Relaxed crystal structures

Hf3InC (Pm-3m), no spin, relaxed in r2SCAN:
{"group": "Pm-3m", "cell": {"a": 4.499}, "sites": [["Hf", "3c", 0, 0.5, 0.5], ["In", "1a", 0, 0, 0], ["C", "1b", 0.5, 0.5, 0.5]]}

LaIrIn4 (Cmcm), relaxed in r2SCAN:
{"group": "Cmcm", "cell": {"a": 4.538, "b": 17.007, "c": 7.426}, "sites": [["La", "4c", 0, 0.3747, 0.25], ["Ir", "4c", 0, 0.7264, 0.25], ["In", "4a", 0, 0, 0], ["In", "4c", 0, 0.5701, 0.25], ["In", "8f", 0, 0.1856, 0.0507]]}

LaIrIn4 (Pmma), relaxed in r2SCAN:
{"group": "Pmma", "cell": {"a": 8.455, "b": 4.455, "c": 7.519}, "sites": [["La", "2e", 0.25, 0, 0.3902], ["Ir", "2e", 0.25, 0, 0.7943], ["In", "2a", 0, 0, 0], ["In", "2f", 0.25, 0.5, 0.0566], ["In", "4j", 0.0643, 0.5, 0.6866]]}

YPdIn5 (P4/mmm), relaxed in r2SCAN:
{"group": "P4/mmm", "cell": {"a": 4.693, "c": 7.416}, "sites": [["Y", "1a", 0, 0, 0], ["Pd", "1b", 0, 0, 0.5], ["In", "1c", 0.5, 0.5, 0], ["In", "4i", 0, 0.5, 0.2968]]}
